Relaxed crystal structures

K2AgI (R-3m), relaxed in r2SCAN+rVV10:
{"group": "R-3m", "cell": {"a": 4.859, "c": 24.414}, "sites": [["Ag", "3a", 0, 0, 0], ["I", "3b", 0, 0, 0.5], ["K", "6c", 0, 0, 0.2514]]}

Rb3K3Ag2O2 (R-3m), relaxed in r2SCAN+rVV10:
{"group": "R-3m", "cell": {"a": 7.612, "c": 18.678}, "sites": [["Ag", "3a", 0, 0, 0], ["Ag", "3b", 0, 0, 0.5], ["K", "9e", 0.5, 0, 0], ["Rb", "9d", 0.5, 0, 0.5], ["O", "6c", 0, 0, 0.2564]]}

NaAgI2 (R-3m), relaxed in r2SCAN:
{"group": "R-3m", "cell": {"a": 4.744, "c": 25.773}, "sites": [["Ag", "3a", 0, 0, 0], ["Na", "3b", 0, 0, 0.5], ["I", "6c", 0, 0, 0.1016]]}

Na3Ag2Te2I (R-3m), relaxed in r2SCAN+rVV10:
{"group": "R-3m", "cell": {"a": 4.717, "c": 34.586}, "sites": [["Na", "3a", 0, 0, 0], ["Na", "6c", 0, 0, 0.1157], ["Ag", "6c", 0, 0, 0.3863], ["Te", "6c", 0, 0, 0.2757], ["I", "3b", 0, 0, 0.5]]}

K2AgTeI (R-3m), relaxed in r2SCAN+rVV10:
{"group": "R-3m", "cell": {"a": 4.776, "c": 54.242}, "sites": [["I", "3a", 0, 0, 0], ["I", "3b", 0, 0, 0.5], ["K", "6c", 0, 0, 0.2948], ["K", "6c", 0, 0, 0.2065], ["Ag", "6c", 0, 0, 0.0821], ["Te", "6c", 0, 0, 0.4152]]}

K3Ag2Te2Cl (R-3m), relaxed in r2SCAN+rVV10:
{"group": "R-3m", "cell": {"a": 4.749, "c": 37.96}, "sites": [["K", "3a", 0, 0, 0], ["K", "6c", 0, 0, 0.1239], ["Ag", "6c", 0, 0, 0.3951], ["Te", "6c", 0, 0, 0.2715], ["Cl", "3b", 0, 0, 0.5]]}
